Relaxed structures: amorphous Al0.9B0.1O0.91N0.39 on GaN

The learned potential PET-MAD made the insulator by melting and quenching. DFT then relaxed each cell, the stacks only partly.

A periodic stack with two interfaces, and hydrogen caps where the channel is cut (Al54B6Ga120H18N146O60), relaxed in r2SCAN:
404
Lattice="9.5674 5.5237 0 -9.5674 5.5237 0 0 0 46.1133" pbc="T T T"
Ga -3.229 5.511 0.019
Ga 3.124 5.584 0.049
Ga -4.786 8.254 0.042
Ga -1.612 8.25 0.032
Ga 1.62 8.301 0.003
Ga 1.64 2.801 0.096
Ga -6.417 5.545 0.103
Ga -0.042 11.016 0.117
N 0.014 7.331 0.538
N 0.02 1.843 0.597
N -4.823 4.591 0.634
N -1.633 4.571 0.603
N 4.717 4.591 0.598
N 6.391 7.327 0.608
N 1.571 4.63 0.701
N -3.191 7.344 0.676
N -6.365 7.363 0.724
N 3.208 7.409 0.672
N -1.643 10.093 0.675
N 1.572 10.121 0.699
Ga -0.002 1.849 2.585
Ga 3.194 1.843 2.638
Ga -4.787 4.596 2.591
Ga -1.596 4.597 2.564
Ga 1.59 4.614 2.614
Ga 4.776 4.605 2.576
Ga 7.958 4.598 2.609
Ga -3.189 7.361 2.611
Ga 0.006 7.354 2.552
Ga 3.197 7.376 2.603
Ga 6.382 7.36 2.56
Ga 1.594 10.123 2.627
N 0 0 3.237
N -4.784 2.762 3.237
N -1.595 2.762 3.237
N 1.595 2.762 3.237
N 4.784 2.762 3.237
N -6.378 5.524 3.237
N -3.189 5.524 3.237
N 0 5.524 3.237
N 3.189 5.524 3.237
N 6.378 5.524 3.237
N -1.595 8.286 3.237
N 1.595 8.286 3.237
Ga 0 0 5.194
Ga -4.784 2.762 5.194
Ga -1.595 2.762 5.194
Ga 1.595 2.762 5.194
Ga 4.784 2.762 5.194
Ga -6.378 5.524 5.194
Ga -3.189 5.524 5.194
Ga 0 5.524 5.194
Ga 3.189 5.524 5.194
Ga 6.378 5.524 5.194
Ga -1.595 8.286 5.194
Ga 1.595 8.286 5.194
N -3.189 1.841 5.835
N 0 1.841 5.835
N 3.189 1.841 5.835
N -7.973 4.603 5.835
N -4.784 4.603 5.835
N -1.595 4.603 5.835
N 1.595 4.603 5.835
N 4.784 4.603 5.835
N 7.973 4.603 5.835
N -3.189 7.365 5.835
N 0 7.365 5.835
N 3.189 7.365 5.835
Ga -3.189 1.841 7.792
Ga 0 1.841 7.792
Ga 3.189 1.841 7.792
Ga -7.973 4.603 7.792
Ga -4.784 4.603 7.792
Ga -1.595 4.603 7.792
Ga 1.595 4.603 7.792
Ga 4.784 4.603 7.792
Ga 7.973 4.603 7.792
Ga -3.189 7.365 7.792
Ga 0 7.365 7.792
Ga 3.189 7.365 7.792
N 0 0 8.432
N -4.784 2.762 8.432
N -1.595 2.762 8.432
N 1.595 2.762 8.432
N 4.784 2.762 8.432
N -6.378 5.524 8.432
N -3.189 5.524 8.432
N 0 5.524 8.432
N 3.189 5.524 8.432
N 6.378 5.524 8.432
N -1.595 8.286 8.432
N 1.595 8.286 8.432
Ga 0 0 10.389
Ga -4.784 2.762 10.389
Ga -1.595 2.762 10.389
Ga 1.595 2.762 10.389
Ga 4.784 2.762 10.389
Ga -6.378 5.524 10.389
Ga -3.189 5.524 10.389
Ga 0 5.524 10.389
Ga 3.189 5.524 10.389
Ga 6.378 5.524 10.389
Ga -1.595 8.286 10.389
Ga 1.595 8.286 10.389
N -3.189 1.841 11.029
N 0 1.841 11.029
N 3.189 1.841 11.029
N -7.973 4.603 11.029
N -4.784 4.603 11.029
N -1.595 4.603 11.029
N 1.595 4.603 11.029
N 4.784 4.603 11.029
N 7.973 4.603 11.029
N -3.189 7.365 11.029
N 0 7.365 11.029
N 3.189 7.365 11.029
H -3.189 1.841 12.049
H 0 1.841 12.049
H 3.189 1.841 12.049
H -7.973 4.603 12.049
H -1.595 4.603 12.049
H 4.784 4.603 12.049
H -3.189 7.365 12.049
H 0 7.365 12.049
H 3.189 7.365 12.049
H -3.189 1.841 16.009
H 0 1.841 16.009
H 3.189 1.841 16.009
H -7.973 4.603 16.009
H -1.595 4.603 16.009
H 4.784 4.603 16.009
H -3.189 7.365 16.009
H 0 7.365 16.009
H 3.189 7.365 16.009
N -3.189 1.841 17.029
N 0 1.841 17.029
N 3.189 1.841 17.029
N -7.973 4.603 17.029
N -4.784 4.603 17.029
N -1.595 4.603 17.029
N 1.595 4.603 17.029
N 4.784 4.603 17.029
N 7.973 4.603 17.029
N -3.189 7.365 17.029
N 0 7.365 17.029
N 3.189 7.365 17.029
Ga 0 0 17.669
Ga -4.784 2.762 17.669
Ga -1.595 2.762 17.669
Ga 1.595 2.762 17.669
Ga 4.784 2.762 17.669
Ga -6.378 5.524 17.669
Ga -3.189 5.524 17.669
Ga 0 5.524 17.669
Ga 3.189 5.524 17.669
Ga 6.378 5.524 17.669
Ga -1.595 8.286 17.669
Ga 1.595 8.286 17.669
N 0 0 19.626
N -4.784 2.762 19.626
N -1.595 2.762 19.626
N 1.595 2.762 19.626
N 4.784 2.762 19.626
N -6.378 5.524 19.626
N -3.189 5.524 19.626
N 0 5.524 19.626
N 3.189 5.524 19.626
N 6.378 5.524 19.626
N -1.595 8.286 19.626
N 1.595 8.286 19.626
Ga -3.189 1.841 20.266
Ga 0 1.841 20.266
Ga 3.189 1.841 20.266
Ga -7.973 4.603 20.266
Ga -4.784 4.603 20.266
Ga -1.595 4.603 20.266
Ga 1.595 4.603 20.266
Ga 4.784 4.603 20.266
Ga 7.973 4.603 20.266
Ga -3.189 7.365 20.266
Ga 0 7.365 20.266
Ga 3.189 7.365 20.266
N -3.189 1.841 22.223
N 0 1.841 22.223
N 3.189 1.841 22.223
N -7.973 4.603 22.223
N -4.784 4.603 22.223
N -1.595 4.603 22.223
N 1.595 4.603 22.223
N 4.784 4.603 22.223
N 7.973 4.603 22.223
N -3.189 7.365 22.223
N 0 7.365 22.223
N 3.189 7.365 22.223
Ga 0 0 22.863
Ga -4.784 2.762 22.863
Ga -1.595 2.762 22.863
Ga 1.595 2.762 22.863
Ga 4.784 2.762 22.863
Ga -6.378 5.524 22.863
Ga -3.189 5.524 22.863
Ga 0 5.524 22.863
Ga 3.189 5.524 22.863
Ga 6.378 5.524 22.863
Ga -1.595 8.286 22.863
Ga 1.595 8.286 22.863
N 0 0 24.82
N -4.784 2.762 24.82
N -1.595 2.762 24.82
N 1.595 2.762 24.82
N 4.784 2.762 24.82
N -6.378 5.524 24.82
N -3.189 5.524 24.82
N 0 5.524 24.82
N 3.189 5.524 24.82
N 6.378 5.524 24.82
N -1.595 8.286 24.82
N 1.595 8.286 24.82
Ga 3.191 1.844 25.42
Ga -0.007 1.855 25.45
Ga -4.774 4.606 25.442
Ga -3.192 1.843 25.483
Ga -1.585 4.61 25.472
Ga 1.596 4.611 25.476
Ga 4.776 4.599 25.462
Ga -3.181 7.381 25.489
Ga 0.002 7.361 25.491
Ga 3.185 7.359 25.481
Ga -1.592 10.118 25.468
Ga 1.596 10.12 25.466
N -6.378 7.363 27.323
N -0.04 1.898 27.39
N -7.968 4.612 27.427
N -4.74 4.626 27.378
N -1.574 4.631 27.423
N 1.608 4.607 27.416
N 4.79 4.581 27.399
N 0.023 7.342 27.434
N 3.194 7.351 27.418
N -1.566 10.124 27.426
N -3.15 7.42 27.454
N 6.358 7.357 27.472
Ga -6.351 5.548 27.946
Ga 0.013 0.062 27.966
Ga -4.827 2.793 28.034
Ga 1.606 2.76 27.977
Ga 4.753 2.751 28.047
Ga 6.372 5.48 27.99
Ga -3.153 5.566 28.015
Ga -1.623 2.802 28.09
Ga 0.037 5.508 28.108
Ga 3.211 5.499 28.136
Ga 1.611 8.259 28.119
Ga -1.518 8.276 28.169
O -0.169 0.324 29.838
O 1.693 2.454 29.772
O -6.172 5.471 29.81
O -5.09 7.956 29.841
O -4.988 3.021 29.889
O -1.991 3.154 29.892
O 6.443 5.201 29.893
O -3.107 5.761 29.904
N 3.272 5.215 29.984
O 0.029 5.392 30.007
N 1.638 8.231 30.012
N -1.097 8.501 30.064
Al 8.094 4.802 30.496
Al -4.713 6.363 30.552
B 0.33 8.286 30.62
Al 1.26 1.028 30.785
Al -6.517 3.885 30.758
Al -1.693 4.851 30.832
Al -3.513 2.809 30.852
Al 4.915 5.344 30.916
Al 1.722 5.727 30.915
Al 2.928 3.238 30.987
O -7.911 4.966 31.607
O 5.577 6.877 31.772
Al -1.597 7.676 31.84
O -2.913 4.038 31.941
O 1.739 4.305 32.004
N 4.424 3.933 32.097
O -5.516 4.467 32.146
N 0.179 8.127 32.058
N 2.059 1.858 32.211
O 8.374 4.929 32.2
O -1.329 5.976 32.199
N -4.731 6.823 32.336
O 2.559 6.506 32.412
B -4.308 8.262 32.414
Al -6.443 5.991 32.788
Al 0.502 9.849 32.797
N -2.934 8.468 32.853
Al -3.958 4.849 33.173
Al 3.33 5.021 33.272
Al 1.358 7.414 33.266
Al 1.326 3.058 33.401
O -0.316 3.913 33.619
Al 5.679 7.211 33.585
Al 7.277 4.544 33.651
O 1.807 8.964 33.83
Al -1.043 5.525 34.047
O 4.489 5.994 34.243
N 7.01 6.256 34.334
O 0.054 10.62 34.327
N -4.021 3.362 34.373
O 2.625 3.877 34.456
O -6.678 5.625 34.485
N -2.839 5.919 34.511
O 0.474 6.481 34.498
Al -3.382 7.676 34.755
N 0.37 2.192 35.024
B -0.405 3.405 34.958
Al -0.933 0.849 35.092
Al 1.486 9.942 35.319
N -2.733 9.325 35.354
O -5.011 7.557 35.576
Al 5.743 5.571 35.712
Al -5.139 3.039 35.791
N -1.114 4.235 35.85
Al -3.016 4.54 35.771
Al 3.482 3.448 35.989
Al -5.952 6.029 36.045
O 0.319 8.677 35.997
Al 1.158 7.146 36.072
O 2.831 7.854 36.05
O -4.803 4.725 36.419
Al -1.26 9.372 36.505
O 4.316 4.854 36.639
Al 0.972 1.533 36.676
N 8.58 5.685 36.812
N -7.57 5.433 36.865
N 5.254 7.271 36.9
O 1.818 5.815 37.038
O 2.497 2.511 37.092
Al 3.555 6.461 37.238
Al -0.758 4.112 37.719
O -1.506 8.243 37.81
N -2.7 4.286 37.951
N 0.057 2.449 38.069
Al -3.601 2.625 38.328
Al -1.028 0.981 38.409
Al -7.804 4.826 38.642
B -3.026 5.364 38.699
O 0.623 8.987 38.701
Al 1.781 2.582 38.81
O -0.103 5.352 38.752
Al 1.63 5.518 38.846
B -0.678 8.561 38.839
O 2.983 6.843 38.987
O -2.412 1.658 39.208
N 2.407 4.05 39.61
N -3.39 6.252 39.62
N -7.762 6.492 39.742
O -6.566 4.24 39.816
O 8.895 5.432 39.886
O -4.334 2.855 39.96
Al 3.474 8.084 40.198
N -1.312 8.62 40.162
Al -2.731 7.71 40.723
B -1.097 9.88 40.71
Al -2.791 2.154 40.878
Al 0.391 0.817 41.006
Al -6.569 5.692 41.005
Al -3.383 5.169 41.126
Al 2.544 3.57 41.297
O -0.838 1.964 41.571
O 3.038 7.664 41.817
O 3.132 1.918 41.901
O 5.961 6.439 41.916
N -2.656 3.717 42.049
O -5.014 5.104 41.963
O -8.064 5.32 42.049
O -2.588 6.509 42.029
O -3.552 8.781 42.031
O -1.133 10.227 42.025
O 0.951 3.847 42.21
O 3.506 4.538 42.487
Al 5.282 4.816 42.536
Al -0.81 3.396 42.674
Al -4.067 4.25 43.276
Al -3.215 7.358 43.436
Al 6.411 7.145 43.542
Al 3.183 7.575 43.492
Al 3.248 1.917 43.639
Al 1.771 4.652 43.595
Al -1.62 9.962 43.639
Al -8.059 4.771 43.676
N 6.386 5.36 44.145
N 4.902 8.203 44.127
O -1.644 2.474 44.172
O 0.092 4.898 44.27
O -3.435 5.594 44.295
O -4.735 7.876 44.308
O -1.898 8.295 44.281
O 1.984 8.692 44.283
O -6.814 5.862 44.387
O 2.674 6.05 44.379
O -0.09 10.551 44.418
O 2.205 3.094 44.464
Ga -1.585 2.734 46.029
Ga -0.03 5.445 46.004
Ga 6.327 5.462 46.046
Ga -4.76 2.755 46.061

A periodic stack with two interfaces, and hydrogen caps where the channel is cut (Al54B6Ga120H18N146O60), relaxed in r2SCAN:
404
Lattice="9.5674 5.5237 0 -9.5674 5.5237 0 0 0 47.5085" pbc="T T T"
Ga -6.406 5.46 -0.004
Ga 3.103 5.45 0.042
Ga 1.548 8.271 0.044
Ga 0.008 0.039 0.094
Ga 1.689 2.898 0.082
Ga -0.023 5.548 0.08
Ga -4.748 8.278 0.065
N -1.637 4.545 0.482
N 7.918 4.607 0.504
N 0.055 1.909 0.621
N -4.803 4.588 0.646
N -6.376 7.33 0.574
N 3.178 7.343 0.555
N 4.72 4.572 0.73
N -3.179 7.345 0.672
N 6.345 7.332 0.677
N -0.048 7.379 0.664
N 1.58 10.107 0.696
N 1.492 4.639 0.826
Ga -1.604 4.59 2.533
Ga -1.614 10.114 2.525
Ga 0.004 1.861 2.583
Ga -4.782 4.601 2.583
Ga 4.78 4.602 2.626
Ga -6.374 7.358 2.583
Ga -3.177 7.364 2.585
Ga -0.014 7.373 2.59
Ga 3.191 7.362 2.558
Ga 6.373 7.359 2.594
Ga 1.597 10.123 2.618
Ga 1.583 4.61 2.69
N 0 0 3.237
N -4.784 2.762 3.237
N -1.595 2.762 3.237
N 1.595 2.762 3.237
N 4.784 2.762 3.237
N -6.378 5.524 3.237
N -3.189 5.524 3.237
N 0 5.524 3.237
N 3.189 5.524 3.237
N 6.378 5.524 3.237
N -1.595 8.286 3.237
N 1.595 8.286 3.237
Ga 0 0 5.194
Ga -4.784 2.762 5.194
Ga -1.595 2.762 5.194
Ga 1.595 2.762 5.194
Ga 4.784 2.762 5.194
Ga -6.378 5.524 5.194
Ga -3.189 5.524 5.194
Ga 0 5.524 5.194
Ga 3.189 5.524 5.194
Ga 6.378 5.524 5.194
Ga -1.595 8.286 5.194
Ga 1.595 8.286 5.194
N -3.189 1.841 5.835
N 0 1.841 5.835
N 3.189 1.841 5.835
N -7.973 4.603 5.835
N -4.784 4.603 5.835
N -1.595 4.603 5.835
N 1.595 4.603 5.835
N 4.784 4.603 5.835
N 7.973 4.603 5.835
N -3.189 7.365 5.835
N 0 7.365 5.835
N 3.189 7.365 5.835
Ga -3.189 1.841 7.792
Ga 0 1.841 7.792
Ga 3.189 1.841 7.792
Ga -7.973 4.603 7.792
Ga -4.784 4.603 7.792
Ga -1.595 4.603 7.792
Ga 1.595 4.603 7.792
Ga 4.784 4.603 7.792
Ga 7.973 4.603 7.792
Ga -3.189 7.365 7.792
Ga 0 7.365 7.792
Ga 3.189 7.365 7.792
N 0 0 8.432
N -4.784 2.762 8.432
N -1.595 2.762 8.432
N 1.595 2.762 8.432
N 4.784 2.762 8.432
N -6.378 5.524 8.432
N -3.189 5.524 8.432
N 0 5.524 8.432
N 3.189 5.524 8.432
N 6.378 5.524 8.432
N -1.595 8.286 8.432
N 1.595 8.286 8.432
Ga 0 0 10.389
Ga -4.784 2.762 10.389
Ga -1.595 2.762 10.389
Ga 1.595 2.762 10.389
Ga 4.784 2.762 10.389
Ga -6.378 5.524 10.389
Ga -3.189 5.524 10.389
Ga 0 5.524 10.389
Ga 3.189 5.524 10.389
Ga 6.378 5.524 10.389
Ga -1.595 8.286 10.389
Ga 1.595 8.286 10.389
N -3.189 1.841 11.029
N 0 1.841 11.029
N 3.189 1.841 11.029
N -7.973 4.603 11.029
N -4.784 4.603 11.029
N -1.595 4.603 11.029
N 1.595 4.603 11.029
N 4.784 4.603 11.029
N 7.973 4.603 11.029
N -3.189 7.365 11.029
N 0 7.365 11.029
N 3.189 7.365 11.029
H -3.189 1.841 12.049
H 0 1.841 12.049
H 3.189 1.841 12.049
H -7.973 4.603 12.049
H -1.595 4.603 12.049
H 4.784 4.603 12.049
H -3.189 7.365 12.049
H 0 7.365 12.049
H 3.189 7.365 12.049
H -3.189 1.841 16.009
H 0 1.841 16.009
H 3.189 1.841 16.009
H -7.973 4.603 16.009
H -1.595 4.603 16.009
H 4.784 4.603 16.009
H -3.189 7.365 16.009
H 0 7.365 16.009
H 3.189 7.365 16.009
N -3.189 1.841 17.029
N 0 1.841 17.029
N 3.189 1.841 17.029
N -7.973 4.603 17.029
N -4.784 4.603 17.029
N -1.595 4.603 17.029
N 1.595 4.603 17.029
N 4.784 4.603 17.029
N 7.973 4.603 17.029
N -3.189 7.365 17.029
N 0 7.365 17.029
N 3.189 7.365 17.029
Ga 0 0 17.669
Ga -4.784 2.762 17.669
Ga -1.595 2.762 17.669
Ga 1.595 2.762 17.669
Ga 4.784 2.762 17.669
Ga -6.378 5.524 17.669
Ga -3.189 5.524 17.669
Ga 0 5.524 17.669
Ga 3.189 5.524 17.669
Ga 6.378 5.524 17.669
Ga -1.595 8.286 17.669
Ga 1.595 8.286 17.669
N 0 0 19.626
N -4.784 2.762 19.626
N -1.595 2.762 19.626
N 1.595 2.762 19.626
N 4.784 2.762 19.626
N -6.378 5.524 19.626
N -3.189 5.524 19.626
N 0 5.524 19.626
N 3.189 5.524 19.626
N 6.378 5.524 19.626
N -1.595 8.286 19.626
N 1.595 8.286 19.626
Ga -3.189 1.841 20.266
Ga 0 1.841 20.266
Ga 3.189 1.841 20.266
Ga -7.973 4.603 20.266
Ga -4.784 4.603 20.266
Ga -1.595 4.603 20.266
Ga 1.595 4.603 20.266
Ga 4.784 4.603 20.266
Ga 7.973 4.603 20.266
Ga -3.189 7.365 20.266
Ga 0 7.365 20.266
Ga 3.189 7.365 20.266
N -3.189 1.841 22.223
N 0 1.841 22.223
N 3.189 1.841 22.223
N -7.973 4.603 22.223
N -4.784 4.603 22.223
N -1.595 4.603 22.223
N 1.595 4.603 22.223
N 4.784 4.603 22.223
N 7.973 4.603 22.223
N -3.189 7.365 22.223
N 0 7.365 22.223
N 3.189 7.365 22.223
Ga 0 0 22.863
Ga -4.784 2.762 22.863
Ga -1.595 2.762 22.863
Ga 1.595 2.762 22.863
Ga 4.784 2.762 22.863
Ga -6.378 5.524 22.863
Ga -3.189 5.524 22.863
Ga 0 5.524 22.863
Ga 3.189 5.524 22.863
Ga 6.378 5.524 22.863
Ga -1.595 8.286 22.863
Ga 1.595 8.286 22.863
N 0 0 24.82
N -4.784 2.762 24.82
N -1.595 2.762 24.82
N 1.595 2.762 24.82
N 4.784 2.762 24.82
N -6.378 5.524 24.82
N -3.189 5.524 24.82
N 0 5.524 24.82
N 3.189 5.524 24.82
N 6.378 5.524 24.82
N -1.595 8.286 24.82
N 1.595 8.286 24.82
Ga -3.183 1.845 25.414
Ga -7.943 4.604 25.446
Ga 4.78 4.596 25.445
Ga 3.197 7.353 25.429
Ga 3.187 1.844 25.504
Ga 0.007 1.855 25.46
Ga -4.777 4.627 25.45
Ga -1.598 4.601 25.473
Ga 1.601 4.607 25.478
Ga -3.178 7.382 25.495
Ga -0.022 7.37 25.479
Ga -1.603 10.104 25.455
N -3.177 1.884 27.325
N 0.037 1.843 27.424
N -7.859 4.591 27.423
N 1.626 4.636 27.42
N 4.802 4.583 27.372
N -4.726 4.683 27.392
N -0.025 7.386 27.442
N 3.244 7.357 27.373
N -1.582 10.097 27.39
N 3.193 1.849 27.486
N -1.58 4.59 27.453
N -3.148 7.412 27.45
Ga 0.064 11.008 27.843
Ga -4.756 2.832 27.885
Ga 6.378 5.552 27.945
Ga 1.641 8.235 27.918
Ga -1.578 2.739 28.041
Ga 0.018 5.528 28.021
Ga 4.803 2.775 28.073
Ga 3.266 5.521 28.086
Ga -3.133 5.578 28.083
Ga 1.607 2.792 28.161
Ga -6.29 5.553 28.161
Ga -1.604 8.311 28.304
O -4.673 3.013 29.75
O -0.036 10.714 29.683
N 6.351 5.7 29.813
O 1.651 8.13 29.799
O -1.765 2.305 29.866
O 1.51 3.06 29.948
O 0.004 5.469 29.911
O -2.948 5.972 29.92
O -5.803 5.548 30.011
N 3.327 5.477 30
O -4.658 8.34 29.962
Al 8.144 6.087 30.278
N -1.311 8.201 30.335
Al 1.583 4.675 30.506
Al 6.094 7.478 30.472
Al 0.302 9.109 30.467
Al 5.077 4.58 30.629
Al -1.357 6.33 30.783
Al -4.47 6.635 30.803
Al 2.641 7.028 30.85
Al -5.355 4.069 31.078
O 1.673 5.86 31.876
O 0.979 9.672 31.948
O -4.329 5.125 31.985
O 8.273 6.009 31.971
N 3.335 8.235 32.047
N 5.682 7.418 32.204
N 5.933 4.455 32.281
Al -2.321 8.473 32.251
O -4.024 7.507 32.432
N -1.633 6.375 32.626
B 4.389 7.392 32.801
Al -0.214 10.549 32.91
Al 6.687 6.096 32.953
Al 2.058 8.914 33.226
O 3.185 3.782 33.313
Al -3.417 5.956 33.257
Al 2.486 5.449 33.414
O -1.205 9.186 33.414
Al 4.936 3.472 33.498
O -6.763 4.779 33.942
N 3.915 6.536 33.878
Al -0.278 6.334 34.001
O 0.916 7.837 34.065
N -8.982 5.62 34.361
B -7.554 5.849 34.388
O 7.461 6.646 34.395
N 1.049 5 34.509
Al 2.219 3.262 34.846
O -4.033 6.067 34.901
N -6.917 7.021 34.904
N 5.923 3.443 35.047
Al -0.368 8.732 35.157
Al -0.772 0.647 35.358
N -1.241 7.073 35.47
B 6.543 4.555 35.662
Al 4.133 6.109 35.688
O 3.219 4.444 35.885
Al -3.21 7.316 35.938
O -1.572 10.001 35.888
Al -5.658 6.096 35.961
Al 1.536 5.604 36.209
N 5.891 5.742 36.291
O -2.799 3.444 36.73
O -6.189 4.616 36.706
O 0.615 9.157 36.666
B -1.126 6.402 36.777
N 2.777 6.875 36.757
Al -2.606 1.776 36.941
N -0.773 1.144 37.123
Al 2.401 8.752 37.097
O 1.717 3.031 37.208
N 0.029 5.701 37.249
N -4.951 7.418 37.199
Al 3.476 3.378 37.385
N -2.377 6.389 37.518
Al -0.593 10.253 37.668
Al 0.363 2.299 38.017
Al -2.489 4.55 38
Al 5.78 5.309 38.093
O 7.314 4.422 38.421
B 0.162 4.921 38.444
N 4.073 4.801 38.551
Al -3.842 6.839 38.57
O 6.132 7.012 38.555
Al 2.799 6.436 38.743
N -0.809 3.879 38.847
N 2.82 8.392 38.945
O -3.982 5.018 39.033
O 1.373 5.104 39.12
O 0.203 10.08 39.186
Al -5.385 4.053 39.598
O 0.825 1.857 39.735
O -3.62 8.186 39.782
Al 1.633 9.499 39.887
Al 4.653 3.919 40.094
Al -2.307 9.426 40.136
O -6.654 5.291 40.167
Al 6.051 7.044 40.281
Al -0.482 2.897 40.424
O 5.917 5.224 40.541
Al 2.343 1.4 40.833
O -4.599 2.847 40.791
N 3.268 3.077 40.784
Al 1.976 4.439 40.766
O -1.891 1.892 40.954
O 2.512 6.082 41.011
O 1.354 8.707 41.406
O -1.418 9.21 41.533
O 0.523 3.76 41.602
Al 2.013 7.25 42.226
Al -0.046 8.93 42.47
Al -2.02 1.353 42.649
Al -4.898 3 42.599
N 2.305 1.56 42.679
Al 3.894 2.554 42.738
Al 0.995 2.718 43.089
O -3.463 2.157 43.207
O -4.844 4.564 43.24
O 0.437 7.316 43.227
O 3.312 7.681 43.217
O -0.467 1.772 43.308
O -4.134 7.45 43.281
O 3.857 4.179 43.396
O 0.34 10.124 43.706
O 7.292 5.662 43.904
O 0.925 3.867 44.375
Al -0.681 0.497 44.576
Al -3.35 7.387 44.811
Al -4.797 4.575 44.924
Al 6.203 7.025 44.903
Al 4.295 4.363 45.027
Al 0.038 7.281 44.953
Al 1.547 10.038 44.998
B 1.437 4.659 45.304
N -1.635 7.736 45.47
O -4.308 2.968 45.669
O -6.417 4.947 45.659
O -3.713 5.772 45.661
O 1.243 8.429 45.711
O -1.768 1.713 45.778
O 5.136 2.972 45.775
O -9.042 5.738 45.84
O 0.568 5.729 45.761
O 5.318 5.722 45.767
N 2.683 4.437 45.994
Ga -1.636 8.228 47.286
Ga -1.623 2.626 47.412
Ga -4.764 2.751 47.478
Ga -3.237 5.545 47.457
Ga 6.233 5.514 47.484
